Relaxed surfaces of NiSn2 (Fm-3m)

Miller indices refer to the conventional cell with roughly a = 6.2 Å. A slab's termination, or an adsorbate's site, needn't be the most stable one. Unless it was free, the lattice is the bulk crystal's, which may come from another functional.

A (111) slab (3 Ni and 6 Sn atoms), relaxed in RPBE:
9
Lattice="4.4974 0 0 -2.2487 3.8948 0 0 0 23.4602" pbc="T T F"
Sn 2.249 1.298 7.119
Ni 0 0 8.181
Sn 0 2.597 8.91
Sn 0 0 10.83
Ni 0 2.597 11.73
Sn 2.249 1.298 12.63
Sn 0 2.597 14.55
Ni 2.249 1.298 15.279
Sn 0 0 16.341

A (111) slab with H added as an adsorbate (1 H, 9 Ni and 18 Sn atoms), relaxed in RPBE with the first 15 atoms held:
28
Lattice="0 7.7897 0 -6.7461 3.8948 0 0 0 23.4602" pbc="T T F"
Sn -2.249 1.298 5.869
Sn -4.497 5.193 5.869
Sn 0 5.193 5.869
Ni 0 0 6.931
Ni -2.249 3.895 6.931
Ni -4.497 7.79 6.931
Sn -4.497 2.597 7.66
Sn 0 2.597 7.66
Sn -2.249 6.491 7.66
Sn 0 0 9.58
Sn -2.249 3.895 9.58
Sn -4.497 7.79 9.58
Ni -4.497 2.597 10.48
Ni 0 2.597 10.48
Ni -2.249 6.491 10.48
Sn -2.247 1.299 11.404
Sn -4.498 5.193 11.421
Sn -6.744 9.089 11.404
Sn -4.488 2.608 13.305
Sn -6.732 6.494 13.305
Sn -2.274 6.477 13.302
Ni -2.226 1.305 14.033
Ni -6.729 9.105 14.033
Ni -4.514 5.184 14.111
Sn -2.203 3.882 15.154
Sn -4.486 7.836 15.154
Sn -0.059 7.756 15.191
H -4.833 5 15.602

A (111) slab with H added as an adsorbate (1 H, 9 Ni and 18 Sn atoms), relaxed in RPBE with the first 15 atoms held:
28
Lattice="0 7.7897 0 -6.7461 3.8948 0 0 0 23.4602" pbc="T T F"
Sn -2.249 1.298 5.869
Sn -4.497 5.193 5.869
Sn 0 5.193 5.869
Ni 0 0 6.931
Ni -2.249 3.895 6.931
Ni -4.497 7.79 6.931
Sn -4.497 2.597 7.66
Sn 0 2.597 7.66
Sn -2.249 6.491 7.66
Sn 0 0 9.58
Sn -2.249 3.895 9.58
Sn -4.497 7.79 9.58
Ni -4.497 2.597 10.48
Ni 0 2.597 10.48
Ni -2.249 6.491 10.48
Sn -4.497 5.205 11.396
Sn -6.736 9.082 11.396
Sn -2.259 9.082 11.396
Sn -4.497 2.64 13.32
Sn -0.038 2.575 13.32
Sn -2.211 6.469 13.32
Ni -4.497 5.216 14.032
Ni -6.726 9.077 14.032
Ni -2.268 9.077 14.032
Sn -4.497 7.79 15.021
Sn 0 0 15.145
Sn -2.249 3.895 15.145
H -4.497 7.79 16.78

A (111) slab with CO added as an adsorbate (1 C, 9 Ni, 1 O and 18 Sn atoms), relaxed in RPBE with the first 15 atoms held:
29
Lattice="0 7.7897 0 -6.7461 3.8948 0 0 0 23.4602" pbc="T T F"
Sn -2.249 1.298 5.869
Sn -4.497 5.193 5.869
Sn 0 5.193 5.869
Ni 0 0 6.931
Ni -2.249 3.895 6.931
Ni -4.497 7.79 6.931
Sn -4.497 2.597 7.66
Sn 0 2.597 7.66
Sn -2.249 6.491 7.66
Sn 0 0 9.58
Sn -2.249 3.895 9.58
Sn -4.497 7.79 9.58
Ni -4.497 2.597 10.48
Ni 0 2.597 10.48
Ni -2.249 6.491 10.48
Sn -2.249 1.298 11.393
Sn 0 5.193 11.393
Sn -4.498 5.193 11.452
Sn -4.498 2.667 13.291
Sn -6.685 6.455 13.291
Sn -2.311 6.455 13.291
Ni -0.001 5.193 14.005
Ni -2.249 9.087 14.005
Ni -4.499 5.193 14.375
Sn -2.053 3.781 15.154
Sn -0.197 7.676 15.153
Sn -4.498 8.015 15.153
C -4.5 5.192 16.163
O -4.5 5.192 17.333
